Relaxed structures: P-42m AgIn5Se8(001) on F-43m GaAs(110)

2 cells of AgIn5Se8(001) on 3 of GaAs(110), with [100] along [001]; the film is strained by +3.1% and −2.8% in the plane and +0.2% along its normal. The learned potential PET-MAD placed the film on the substrate, for up to three pairs of terminations. DFT then relaxed up to 6 Å on each side of the interface, with the rest of the substrate held and the rest of the film rigid, and the same atoms of each slab alone.

The interface (4 Ag, 36 As, 36 Ga, 20 In and 32 Se atoms), relaxed in r2SCAN+rVV10:
128
Lattice="0 5.6497 0 -11.9848 0 0 0 0 60.48" pbc="T T F"
As -7.998 1.229 6.942
As -4.003 1.229 6.942
As -0.008 1.229 6.942
Ga -9.995 2.421 7.612
Ga -6 2.421 7.612
Ga -2.005 2.421 7.612
Ga -7.991 0.015 9.096
Ga -3.996 0.015 9.096
Ga -0.001 0.015 9.096
As -9.99 4.246 9.196
As -5.995 4.246 9.196
As -2 4.246 9.196
As -7.991 1.387 11.162
As -3.996 1.387 11.162
As -0.001 1.387 11.162
Ga -9.987 2.811 11.193
Ga -5.992 2.811 11.193
Ga -1.998 2.811 11.193
Ga -7.99 0 13.175
Ga -3.995 0 13.175
Ga 0 0 13.175
As -9.987 4.237 13.175
As -5.992 4.237 13.175
As -1.997 4.237 13.175
As -7.99 1.412 15.173
As -3.995 1.412 15.173
As 0 1.412 15.173
Ga -9.987 2.825 15.173
Ga -5.992 2.825 15.173
Ga -1.997 2.825 15.173
Ga -7.99 0 17.17
Ga -3.995 0 17.17
Ga 0 0 17.17
As -9.987 4.237 17.17
As -5.992 4.237 17.17
As -1.997 4.237 17.17
As -7.99 1.412 19.167
As -3.995 1.412 19.167
As 0 1.412 19.167
Ga -9.987 2.825 19.167
Ga -5.992 2.825 19.167
Ga -1.997 2.825 19.167
Ga -7.99 0 21.165
Ga -3.995 0 21.165
Ga 0 0 21.165
As -9.987 4.237 21.165
As -5.992 4.237 21.165
As -1.997 4.237 21.165
As -7.99 1.412 23.162
As -3.995 1.412 23.162
As 0 1.412 23.162
Ga -9.987 2.825 23.162
Ga -5.992 2.825 23.162
Ga -1.997 2.825 23.162
Ga -8 5.639 25.149
Ga -3.989 5.628 25.133
Ga -11.974 0.001 25.154
As -9.992 4.213 25.19
As -5.995 4.222 25.172
As -1.983 4.223 25.167
As -8.002 1.439 27.15
As -3.973 1.425 27.123
As -11.981 1.419 27.172
Ga -5.98 2.817 27.198
Ga -1.988 2.857 27.218
Ga -9.995 2.87 27.274
Ga -3.927 5.271 28.711
Ga -8.04 5.296 28.762
Ga -0.003 5.251 28.782
As -5.978 4.128 29.277
As -1.998 4.015 29.391
As -9.988 4.061 29.451
Ag -5.774 3.359 31.771
Se -10.302 1.951 32.517
Se -4.057 1.695 32.557
Se -1.222 4.823 32.562
Se -7.501 5.045 32.632
In -8.859 3.343 34.048
In -2.692 3.382 34.022
In -11.735 0.563 34.096
In -5.76 0.554 34.143
Se -7.159 2.149 35.735
Se -4.366 4.598 35.725
Se -1.151 2.11 35.77
Se -10.392 4.643 35.788
In -8.752 0.54 37.067
In -2.76 0.54 37.067
Se -10.365 2.113 38.384
Se -4.372 2.113 38.384
Se -7.13 4.623 38.385
Se -1.137 4.623 38.385
In -11.745 0.543 40.041
In -5.752 0.543 40.041
In -8.751 3.368 40.085
In -2.758 3.368 40.085
Se -7.375 1.802 41.577
Se -1.383 1.802 41.577
Se -10.113 4.943 41.578
Se -4.121 4.943 41.578
Ag -11.742 3.374 42.944
Ag -5.749 3.374 42.944
Se -10.125 1.797 44.322
Se -4.133 1.797 44.322
Se -7.383 4.936 44.317
Se -1.39 4.936 44.317
In -8.753 3.369 45.811
In -2.761 3.369 45.811
In -11.75 0.541 45.855
In -5.758 0.541 45.855
Se -7.136 2.111 47.512
Se -1.143 2.111 47.512
Se -10.373 4.62 47.513
Se -4.38 4.62 47.513
In -8.752 0.54 48.824
In -2.76 0.54 48.824
Se -4.393 2.072 50.14
Se -7.113 4.663 50.142
Se -10.351 2.137 50.157
Se -1.161 4.594 50.158
In -11.748 0.542 51.759
In -8.648 3.344 51.85
In -5.751 0.542 51.877
In -2.863 3.386 51.853
Se -1.518 1.665 53.327
Se -9.989 5.065 53.322
Se -7.235 1.946 53.39
Se -4.271 4.784 53.395
Ag -11.748 3.367 53.531

The strained slab of P-42m AgIn5Se8(001) alone (4 Ag, 20 In and 32 Se atoms), relaxed in r2SCAN+rVV10:
56
Lattice="0 5.6497 0 -11.9848 0 0 0 0 34.56" pbc="T T F"
Ag -5.754 3.367 6.703
Se -10.262 1.951 6.829
Se -1.251 4.793 6.834
Se -3.996 1.665 6.9
Se -7.507 5.071 6.899
In -11.744 0.545 8.343
In -8.849 3.348 8.368
In -2.655 3.387 8.373
In -5.752 0.544 8.464
Se -7.153 2.138 10.065
Se -1.123 2.07 10.083
Se -4.36 4.593 10.066
Se -10.388 4.663 10.079
In -8.751 0.538 11.393
In -2.758 0.538 11.393
Se -10.363 2.111 12.71
Se -4.371 2.111 12.71
Se -7.128 4.621 12.711
Se -1.136 4.621 12.711
In -11.743 0.541 14.367
In -5.751 0.541 14.367
In -8.749 3.366 14.411
In -2.757 3.366 14.411
Se -7.374 1.799 15.903
Se -1.382 1.799 15.903
Se -10.112 4.941 15.904
Se -4.119 4.941 15.904
Ag -11.74 3.372 17.27
Ag -5.748 3.372 17.27
Se -10.124 1.795 18.648
Se -4.132 1.795 18.648
Se -7.381 4.934 18.643
Se -1.389 4.934 18.643
In -8.752 3.366 20.137
In -2.759 3.366 20.137
In -11.749 0.539 20.181
In -5.756 0.539 20.181
Se -7.134 2.109 21.838
Se -1.142 2.109 21.838
Se -10.371 4.618 21.839
Se -4.379 4.618 21.839
In -8.751 0.538 23.15
In -2.758 0.538 23.15
Se -10.349 2.134 24.483
Se -4.391 2.07 24.466
Se -1.16 4.592 24.484
Se -7.111 4.661 24.468
In -11.747 0.54 26.085
In -5.749 0.54 26.203
In -8.647 3.342 26.175
In -2.862 3.383 26.179
Se -9.987 5.063 27.648
Se -1.516 1.663 27.653
Se -7.233 1.944 27.716
Se -4.27 4.782 27.721
Ag -11.747 3.365 27.857
